Relaxed structures: amorphous Y0.9Zr0.1O0.94N0.4 on 4H-SiC

The learned potential PET-MAD made the insulator by melting and quenching. DFT then relaxed each cell, the stacks only partly.

A periodic stack with two interfaces, and hydrogen caps where the channel is cut (C120H24N20O44Si120Y36Zr4), relaxed in r2SCAN:
368
Lattice="9.2284 5.328 0 -9.2284 5.328 0 0 0 47.1716" pbc="T T T"
Si 1.509 2.704 0.028
Si -3.046 5.296 -0.002
Si 3.078 5.316 0.02
Si -6.144 5.322 0.405
C -0.021 1.786 0.618
C 3.07 1.782 0.643
C -4.601 4.422 0.628
C -1.534 4.44 0.639
C 4.6 4.381 0.597
C -7.71 4.455 0.621
C 1.528 4.467 0.649
C 7.683 4.453 0.584
C -3.06 7.092 0.566
C 0.02 7.14 0.595
C 3.065 7.114 0.587
C 6.131 7.097 0.612
Si -0.013 1.78 2.498
Si -1.533 4.441 2.502
Si 1.531 4.448 2.512
Si 4.616 4.424 2.486
Si 7.687 4.446 2.489
Si -3.066 7.107 2.48
Si 0.008 7.107 2.482
Si 3.071 7.099 2.484
Si 6.147 7.099 2.489
Si 1.525 9.766 2.55
Si 3.076 1.786 2.555
Si -4.602 4.43 2.555
C -1.538 0.888 3.142
C 1.538 0.888 3.142
C -6.152 3.552 3.142
C -3.076 3.552 3.142
C 0 3.552 3.142
C 3.076 3.552 3.142
C 6.152 3.552 3.142
C -4.614 6.216 3.142
C -1.538 6.216 3.142
C 1.538 6.216 3.142
C 4.614 6.216 3.142
C 0 8.88 3.142
Si -1.538 0.888 5.036
Si 1.538 0.888 5.036
Si -6.152 3.552 5.036
Si -3.076 3.552 5.036
Si 0 3.552 5.036
Si 3.076 3.552 5.036
Si 6.152 3.552 5.036
Si -4.614 6.216 5.036
Si -1.538 6.216 5.036
Si 1.538 6.216 5.036
Si 4.614 6.216 5.036
Si 0 8.88 5.036
C -3.076 1.776 5.666
C 0 1.776 5.666
C 3.076 1.776 5.666
C -7.69 4.44 5.666
C -4.614 4.44 5.666
C -1.538 4.44 5.666
C 1.538 4.44 5.666
C 4.614 4.44 5.666
C 7.69 4.44 5.666
C -3.076 7.104 5.666
C 0 7.104 5.666
C 3.076 7.104 5.666
Si -3.076 1.776 7.554
Si 0 1.776 7.554
Si 3.076 1.776 7.554
Si -7.69 4.44 7.554
Si -4.614 4.44 7.554
Si -1.538 4.44 7.554
Si 1.538 4.44 7.554
Si 4.614 4.44 7.554
Si 7.69 4.44 7.554
Si -3.076 7.104 7.554
Si 0 7.104 7.554
Si 3.076 7.104 7.554
C 0 0 8.178
C -4.614 2.664 8.178
C -1.538 2.664 8.178
C 1.538 2.664 8.178
C 4.614 2.664 8.178
C -6.152 5.328 8.178
C -3.076 5.328 8.178
C 0 5.328 8.178
C 3.076 5.328 8.178
C 6.152 5.328 8.178
C -1.538 7.992 8.178
C 1.538 7.992 8.178
Si 0 0 10.071
Si -4.614 2.664 10.071
Si -1.538 2.664 10.071
Si 1.538 2.664 10.071
Si 4.614 2.664 10.071
Si -6.152 5.328 10.071
Si -3.076 5.328 10.071
Si 0 5.328 10.071
Si 3.076 5.328 10.071
Si 6.152 5.328 10.071
Si -1.538 7.992 10.071
Si 1.538 7.992 10.071
C -3.076 1.776 10.702
C 0 1.776 10.702
C 3.076 1.776 10.702
C -7.69 4.44 10.702
C -4.614 4.44 10.702
C -1.538 4.44 10.702
C 1.538 4.44 10.702
C 4.614 4.44 10.702
C 7.69 4.44 10.702
C -3.076 7.104 10.702
C 0 7.104 10.702
C 3.076 7.104 10.702
H -3.076 1.776 11.772
H 0 1.776 11.772
H 3.076 1.776 11.772
H -7.69 4.44 11.772
H -4.614 4.44 11.772
H -1.538 4.44 11.772
H 1.538 4.44 11.772
H 4.614 4.44 11.772
H 7.69 4.44 11.772
H -3.076 7.104 11.772
H 0 7.104 11.772
H 3.076 7.104 11.772
H -3.076 1.776 15.632
H 0 1.776 15.632
H 3.076 1.776 15.632
H -7.69 4.44 15.632
H -4.614 4.44 15.632
H -1.538 4.44 15.632
H 1.538 4.44 15.632
H 4.614 4.44 15.632
H 7.69 4.44 15.632
H -3.076 7.104 15.632
H 0 7.104 15.632
H 3.076 7.104 15.632
C -3.076 1.776 16.702
C 0 1.776 16.702
C 3.076 1.776 16.702
C -7.69 4.44 16.702
C -4.614 4.44 16.702
C -1.538 4.44 16.702
C 1.538 4.44 16.702
C 4.614 4.44 16.702
C 7.69 4.44 16.702
C -3.076 7.104 16.702
C 0 7.104 16.702
C 3.076 7.104 16.702
Si 0 0 17.333
Si -4.614 2.664 17.333
Si -1.538 2.664 17.333
Si 1.538 2.664 17.333
Si 4.614 2.664 17.333
Si -6.152 5.328 17.333
Si -3.076 5.328 17.333
Si 0 5.328 17.333
Si 3.076 5.328 17.333
Si 6.152 5.328 17.333
Si -1.538 7.992 17.333
Si 1.538 7.992 17.333
C 0 0 19.227
C -4.614 2.664 19.227
C -1.538 2.664 19.227
C 1.538 2.664 19.227
C 4.614 2.664 19.227
C -6.152 5.328 19.227
C -3.076 5.328 19.227
C 0 5.328 19.227
C 3.076 5.328 19.227
C 6.152 5.328 19.227
C -1.538 7.992 19.227
C 1.538 7.992 19.227
Si -3.076 1.776 19.85
Si 0 1.776 19.85
Si 3.076 1.776 19.85
Si -7.69 4.44 19.85
Si -4.614 4.44 19.85
Si -1.538 4.44 19.85
Si 1.538 4.44 19.85
Si 4.614 4.44 19.85
Si 7.69 4.44 19.85
Si -3.076 7.104 19.85
Si 0 7.104 19.85
Si 3.076 7.104 19.85
C -3.076 1.776 21.738
C 0 1.776 21.738
C 3.076 1.776 21.738
C -7.69 4.44 21.738
C -4.614 4.44 21.738
C -1.538 4.44 21.738
C 1.538 4.44 21.738
C 4.614 4.44 21.738
C 7.69 4.44 21.738
C -3.076 7.104 21.738
C 0 7.104 21.738
C 3.076 7.104 21.738
Si -1.538 0.888 22.369
Si 1.538 0.888 22.369
Si -6.152 3.552 22.369
Si -3.076 3.552 22.369
Si 0 3.552 22.369
Si 3.076 3.552 22.369
Si 6.152 3.552 22.369
Si -4.614 6.216 22.369
Si -1.538 6.216 22.369
Si 1.538 6.216 22.369
Si 4.614 6.216 22.369
Si 0 8.88 22.369
C -1.538 0.888 24.262
C 1.538 0.888 24.262
C -6.152 3.552 24.262
C -3.076 3.552 24.262
C 0 3.552 24.262
C 3.076 3.552 24.262
C 6.152 3.552 24.262
C -4.614 6.216 24.262
C -1.538 6.216 24.262
C 1.538 6.216 24.262
C 4.614 6.216 24.262
C 0 8.88 24.262
Si 0.011 1.775 24.886
Si 3.074 1.788 24.893
Si -4.619 4.428 24.915
Si -1.545 4.427 24.907
Si 1.537 4.441 24.909
Si 4.608 4.443 24.914
Si 7.694 4.449 24.86
Si -3.083 7.094 24.872
Si 0.017 7.101 24.866
Si 3.081 7.103 24.921
Si 6.152 7.099 24.9
Si 1.54 9.765 24.902
C 0.023 1.765 26.755
C 3.081 1.809 26.757
C -4.644 4.414 26.814
C -1.565 4.409 26.793
C 4.628 4.439 26.791
C 1.524 4.462 26.787
C -3.076 7.078 26.822
C 0.036 7.1 26.803
C 3.094 7.089 26.815
C 6.185 7.075 26.787
C -1.514 9.774 26.804
C 1.531 9.761 26.78
Si -1.521 7.978 27.033
Si 0.042 0.025 27.427
Si -1.498 2.621 27.396
Si 1.534 2.692 27.41
Si -0.049 5.3 27.413
Si -6.19 5.38 27.372
Si 4.653 7.935 27.42
Si 4.604 2.68 27.47
Si -3.115 5.269 27.51
Si 3.083 5.309 27.481
Si 6.158 5.304 27.451
Si 1.598 8.009 27.517
O -1.379 2.51 29.045
O -0.206 5.397 29.025
O -6.364 5.497 28.98
O 0.011 0.108 29.081
N 1.459 2.77 29.122
O 6.265 5.275 29.072
O 4.787 7.822 29.097
N 4.638 2.697 29.164
N -3.267 5.231 29.194
N 3.084 5.248 29.201
N 1.662 8.035 29.24
Y -5.669 4.011 30.142
Zr 3.031 3.206 30.291
Y 1.301 6.012 30.308
Y -2.544 3.624 30.419
Y -3.046 7.082 30.397
Zr 0.224 1.878 30.488
Y 4.838 5.802 30.481
Y 0.331 9.209 30.568
O -1.039 7.717 31.337
O 2.535 4.818 31.745
N 2 1.891 31.766
O -3.858 2.302 31.817
N -0.716 3.374 31.832
O 5.331 3.331 31.899
O 8.651 5.554 31.901
O 2.271 9.222 31.917
O -3.701 5.448 32.074
Y -1.888 9.025 33.107
Y -1.76 1.837 33.25
Y 1.297 3.588 33.162
Y -7.885 5.442 33.333
Y -1.898 5.297 33.438
Y -4.792 7.221 33.374
Y -4.932 3.593 33.475
O -5.904 5.487 34.339
O 0.146 5.261 34.411
N -2.655 7.327 34.441
O -0.012 9.177 34.385
N -2.783 3.495 34.531
O 6.744 5.399 34.488
N 0.299 1.847 34.594
O 3.243 3.335 34.631
O 3.638 7.579 35.016
Y 2.633 5.485 35.726
Y -0.451 7.279 35.778
Y -0.583 3.576 36.031
Y 8.562 5.498 35.994
Zr 5.583 7.309 36.074
Y 5.681 3.565 36.175
Y 2.395 1.928 36.291
O 4.667 5.439 36.514
N 1.471 3.83 37.02
N 1.386 6.964 36.963
O -4.696 7.206 36.986
O -1.442 8.949 37.024
N -1.795 1.908 37.054
O -7.942 5.252 37.054
O -1.241 5.479 37.102
Y 2.679 8.766 37.09
Y -3.438 5.44 37.352
N -4.3 3.31 37.458
Y 0.792 5.349 38.49
Y -2.65 2.755 39.014
Y 0.067 9.354 38.952
O 2.147 8.883 39.264
O -3.142 4.934 39.392
O -0.638 0.532 40.066
O -1.6 8.318 40.09
O 2.155 6.077 40.163
O 5.497 6.653 40.164
N -0.3 4.592 40.594
Y 3.45 7.721 40.697
Y 6.849 4.927 40.873
Y -2.16 6.038 40.939
Y 0.104 2.302 41.303
Zr 0.896 5.95 41.747
O 1.669 7.803 42.363
O -1.516 2.46 42.709
O -3.373 5.474 42.676
O -0.847 6.665 42.75
O 4.437 7.77 42.705
O 7.585 4.449 42.818
N 1.576 1.951 42.912
O 1.881 5.069 43.166
Y -3.324 3.544 43.845
Y -0.028 8.437 43.807
Y 3.166 3.606 44.209
Y 2.995 7.079 44.211
Y 0.007 3.683 44.286
Y 7.538 6.075 44.305
Y -2.902 6.849 44.307
Y -7.184 6.087 44.6
N -4.741 7.603 45.328
N 1.586 8.305 45.345
N -1.607 2.696 45.401
O 0.057 0.042 45.46
O -4.649 2.726 45.493
N 1.587 2.706 45.512
O -3.105 5.157 45.533
O 6.032 5.288 45.515
O -0.041 5.393 45.538
O -1.478 8.032 45.479
O 3.134 5.305 45.555
Si -4.617 7.914 47.03
Si 1.546 8.033 47.026
Si -1.571 2.679 47.094
Si 6.098 5.314 47.134
Si -1.508 8.006 47.13
Si 4.608 7.966 47.126
Si -0.02 0.032 47.154
Si -0.008 5.362 47.15

A periodic stack with two interfaces, and hydrogen caps where the channel is cut (C120H24N20O44Si120Y36Zr4), relaxed in r2SCAN:
368
Lattice="9.2284 5.328 0 -9.2284 5.328 0 0 0 47.4214" pbc="T T T"
Si 1.565 2.54 0.007
Si -6.072 5.303 0.034
Si 6.143 5.305 0.049
Si 1.553 7.975 -0.005
Si -4.645 7.96 0.122
Si -1.622 7.964 0.079
C 1.52 4.394 0.539
C 0.002 1.692 0.581
C -3.047 1.772 0.574
C -4.568 4.389 0.621
C -1.512 4.431 0.561
C 4.59 4.433 0.635
C -0.005 7.108 0.602
C 3.101 7.091 0.574
C 1.578 9.743 0.593
C -3.116 7.043 0.674
C -6.145 7.057 0.705
C -1.567 9.734 0.66
Si -3.068 1.781 2.489
Si -0.004 1.755 2.481
Si -7.684 4.439 2.498
Si -4.602 4.427 2.509
Si -1.532 4.438 2.48
Si 1.53 4.43 2.48
Si 4.608 4.442 2.525
Si 7.688 4.439 2.525
Si -3.084 7.086 2.539
Si 0 7.103 2.506
Si 3.085 7.105 2.494
Si -6.155 7.093 2.552
C -1.538 0.888 3.142
C 1.538 0.888 3.142
C -6.152 3.552 3.142
C -3.076 3.552 3.142
C 0 3.552 3.142
C 3.076 3.552 3.142
C 6.152 3.552 3.142
C -4.614 6.216 3.142
C -1.538 6.216 3.142
C 1.538 6.216 3.142
C 4.614 6.216 3.142
C 0 8.88 3.142
Si -1.538 0.888 5.036
Si 1.538 0.888 5.036
Si -6.152 3.552 5.036
Si -3.076 3.552 5.036
Si 0 3.552 5.036
Si 3.076 3.552 5.036
Si 6.152 3.552 5.036
Si -4.614 6.216 5.036
Si -1.538 6.216 5.036
Si 1.538 6.216 5.036
Si 4.614 6.216 5.036
Si 0 8.88 5.036
C -3.076 1.776 5.666
C 0 1.776 5.666
C 3.076 1.776 5.666
C -7.69 4.44 5.666
C -4.614 4.44 5.666
C -1.538 4.44 5.666
C 1.538 4.44 5.666
C 4.614 4.44 5.666
C 7.69 4.44 5.666
C -3.076 7.104 5.666
C 0 7.104 5.666
C 3.076 7.104 5.666
Si -3.076 1.776 7.554
Si 0 1.776 7.554
Si 3.076 1.776 7.554
Si -7.69 4.44 7.554
Si -4.614 4.44 7.554
Si -1.538 4.44 7.554
Si 1.538 4.44 7.554
Si 4.614 4.44 7.554
Si 7.69 4.44 7.554
Si -3.076 7.104 7.554
Si 0 7.104 7.554
Si 3.076 7.104 7.554
C 0 0 8.178
C -4.614 2.664 8.178
C -1.538 2.664 8.178
C 1.538 2.664 8.178
C 4.614 2.664 8.178
C -6.152 5.328 8.178
C -3.076 5.328 8.178
C 0 5.328 8.178
C 3.076 5.328 8.178
C 6.152 5.328 8.178
C -1.538 7.992 8.178
C 1.538 7.992 8.178
Si 0 0 10.071
Si -4.614 2.664 10.071
Si -1.538 2.664 10.071
Si 1.538 2.664 10.071
Si 4.614 2.664 10.071
Si -6.152 5.328 10.071
Si -3.076 5.328 10.071
Si 0 5.328 10.071
Si 3.076 5.328 10.071
Si 6.152 5.328 10.071
Si -1.538 7.992 10.071
Si 1.538 7.992 10.071
C -3.076 1.776 10.702
C 0 1.776 10.702
C 3.076 1.776 10.702
C -7.69 4.44 10.702
C -4.614 4.44 10.702
C -1.538 4.44 10.702
C 1.538 4.44 10.702
C 4.614 4.44 10.702
C 7.69 4.44 10.702
C -3.076 7.104 10.702
C 0 7.104 10.702
C 3.076 7.104 10.702
H -3.076 1.776 11.772
H 0 1.776 11.772
H 3.076 1.776 11.772
H -7.69 4.44 11.772
H -4.614 4.44 11.772
H -1.538 4.44 11.772
H 1.538 4.44 11.772
H 4.614 4.44 11.772
H 7.69 4.44 11.772
H -3.076 7.104 11.772
H 0 7.104 11.772
H 3.076 7.104 11.772
H -3.076 1.776 15.632
H 0 1.776 15.632
H 3.076 1.776 15.632
H -7.69 4.44 15.632
H -4.614 4.44 15.632
H -1.538 4.44 15.632
H 1.538 4.44 15.632
H 4.614 4.44 15.632
H 7.69 4.44 15.632
H -3.076 7.104 15.632
H 0 7.104 15.632
H 3.076 7.104 15.632
C -3.076 1.776 16.702
C 0 1.776 16.702
C 3.076 1.776 16.702
C -7.69 4.44 16.702
C -4.614 4.44 16.702
C -1.538 4.44 16.702
C 1.538 4.44 16.702
C 4.614 4.44 16.702
C 7.69 4.44 16.702
C -3.076 7.104 16.702
C 0 7.104 16.702
C 3.076 7.104 16.702
Si 0 0 17.333
Si -4.614 2.664 17.333
Si -1.538 2.664 17.333
Si 1.538 2.664 17.333
Si 4.614 2.664 17.333
Si -6.152 5.328 17.333
Si -3.076 5.328 17.333
Si 0 5.328 17.333
Si 3.076 5.328 17.333
Si 6.152 5.328 17.333
Si -1.538 7.992 17.333
Si 1.538 7.992 17.333
C 0 0 19.227
C -4.614 2.664 19.227
C -1.538 2.664 19.227
C 1.538 2.664 19.227
C 4.614 2.664 19.227
C -6.152 5.328 19.227
C -3.076 5.328 19.227
C 0 5.328 19.227
C 3.076 5.328 19.227
C 6.152 5.328 19.227
C -1.538 7.992 19.227
C 1.538 7.992 19.227
Si -3.076 1.776 19.85
Si 0 1.776 19.85
Si 3.076 1.776 19.85
Si -7.69 4.44 19.85
Si -4.614 4.44 19.85
Si -1.538 4.44 19.85
Si 1.538 4.44 19.85
Si 4.614 4.44 19.85
Si 7.69 4.44 19.85
Si -3.076 7.104 19.85
Si 0 7.104 19.85
Si 3.076 7.104 19.85
C -3.076 1.776 21.738
C 0 1.776 21.738
C 3.076 1.776 21.738
C -7.69 4.44 21.738
C -4.614 4.44 21.738
C -1.538 4.44 21.738
C 1.538 4.44 21.738
C 4.614 4.44 21.738
C 7.69 4.44 21.738
C -3.076 7.104 21.738
C 0 7.104 21.738
C 3.076 7.104 21.738
Si -1.538 0.888 22.369
Si 1.538 0.888 22.369
Si -6.152 3.552 22.369
Si -3.076 3.552 22.369
Si 0 3.552 22.369
Si 3.076 3.552 22.369
Si 6.152 3.552 22.369
Si -4.614 6.216 22.369
Si -1.538 6.216 22.369
Si 1.538 6.216 22.369
Si 4.614 6.216 22.369
Si 0 8.88 22.369
C -1.538 0.888 24.262
C 1.538 0.888 24.262
C -6.152 3.552 24.262
C -3.076 3.552 24.262
C 0 3.552 24.262
C 3.076 3.552 24.262
C 6.152 3.552 24.262
C -4.614 6.216 24.262
C -1.538 6.216 24.262
C 1.538 6.216 24.262
C 4.614 6.216 24.262
C 0 8.88 24.262
Si 7.693 4.45 24.849
Si -3.079 1.787 24.881
Si 0.007 1.782 24.906
Si 3.074 1.794 24.923
Si -7.683 4.447 24.924
Si -4.619 4.443 24.891
Si -1.533 4.433 24.89
Si 1.534 4.437 24.916
Si 4.605 4.443 24.917
Si -3.085 7.1 24.864
Si 0.015 7.1 24.881
Si 3.067 7.115 24.928
C -3.071 1.823 26.746
C 0 1.804 26.789
C 3.08 1.839 26.83
C -1.532 4.45 26.758
C -7.692 4.488 26.822
C -4.632 4.48 26.765
C 1.522 4.462 26.795
C 4.616 4.465 26.807
C 7.697 4.474 26.77
C -3.081 7.103 26.801
C 0.018 7.118 26.85
C 3.045 7.147 26.82
Si -1.537 8.014 27.035
Si -4.625 2.699 27.361
Si -1.528 2.691 27.411
Si -3.066 5.284 27.399
Si -6.152 5.399 27.423
Si 6.148 5.39 27.355
Si 0.007 0.057 27.461
Si 1.513 2.707 27.469
Si 4.634 2.706 27.52
Si -0.019 5.303 27.456
Si 3.05 5.362 27.484
Si 1.531 8.08 27.582
O -4.577 2.782 28.99
O -3.011 5.218 29.012
O 6.264 5.496 28.963
O -0.108 0.083 29.07
O -1.507 2.729 29.051
O 1.437 2.694 29.126
O -0.058 5.264 29.101
O -6.133 5.503 29.073
N 2.986 5.348 29.158
N -4.423 7.986 29.252
N 1.419 8.206 29.319
Y -3.048 1.95 30.341
Y 4.696 4.673 30.25
Y 1.441 6.205 30.342
Y -5.99 3.765 30.361
Y -2.965 6.737 30.37
Y 2.928 1.96 30.485
Y -0.152 9.511 30.748
Y -0.178 3.433 30.767
O -1.208 7.681 31.416
O 4.061 7.294 31.531
O 6.671 5.287 31.623
O -4.541 5.854 31.722
O -7.503 4.478 31.858
N -2.065 2.936 32.114
N 3.787 3.872 32.075
N 0.359 5.138 32.13
O 1.386 2.134 32.201
Y -3.149 4.659 33.094
Y 7.426 6.317 33.277
Y -0.277 6.928 33.33
Y 1.981 4.071 33.373
Y -6.567 5.702 33.43
Y 5.329 3.761 33.53
Zr 3.965 7.236 33.542
O -0.882 9.669 33.889
N 2.104 6.481 34.007
N -4.96 3.919 34.109
O -2.245 6.336 34.281
N 5.459 6.009 34.387
O 3.657 2.61 34.461
N -7.25 5.475 35.587
Y -0.057 9.716 35.807
O -0.062 7.411 35.889
Zr 1.772 6.396 35.989
Y 2.825 2.214 36.336
Y -5.294 4.308 36.291
N 1.546 4.375 36.29
Y -2.23 6.458 36.479
Y 5.778 6.794 36.601
O 7.667 5.605 36.891
N 3.437 7.401 36.858
O -2.985 3.614 36.962
N -4.441 6.35 37.108
O -2.417 8.195 37.822
O 3.321 3.195 38.355
Y 1.401 4.206 38.588
Zr -4.233 7.566 38.759
Y 7.302 4.813 38.938
Y -2.427 3.559 39.106
Y 3.367 7.201 39.089
N 5.698 6.642 39.278
N -0.336 3.305 39.768
N 1.463 6.175 39.762
O -2.168 5.572 40.011
O -6.295 3.65 40.209
O 5.961 3.723 40.336
O -4.705 6.628 40.456
O -0.331 10.27 40.498
Y -0.309 5.26 41.065
Y 0.951 8.528 41.117
Y -0.612 1.783 41.521
Y 5.325 5.62 41.465
Y -2.824 7.273 41.616
Y -5.481 5.115 41.693
O -0.523 7.259 42.258
N -2.574 1.558 42.65
O -0.76 3.974 42.809
O -3.625 5.22 42.854
O 3.764 5.721 42.989
O 2.099 8.977 43.014
O -5.928 6.475 43.295
O 0.339 1.449 43.39
N -3.433 8.137 43.48
Y -2.735 3.59 44.033
Y 3.135 7.291 44.397
Y -7.501 5.496 44.503
Zr -4.272 6.544 44.486
Y 0.467 3.562 44.582
Y 4.63 4.342 44.565
Y 7.706 6.032 44.563
Y -0.355 7.686 44.622
O -4.507 2.677 45.637
N -1.355 2.692 45.583
N -0.066 10.158 45.644
O -3.081 5.267 45.694
O 3.031 5.388 45.724
O 0.01 5.502 45.652
O 1.56 7.9 45.744
O 1.668 2.31 45.803
O 6.069 5.311 45.818
O -5.83 5.37 45.831
O 4.465 2.638 45.906
O -1.875 7.866 45.902
Si -4.564 2.65 47.334
Si -1.478 2.646 47.315
Si -0.004 5.355 47.33
Si -0.016 10.514 47.326
Si -3.06 5.288 47.373
Si 3.05 5.313 47.388
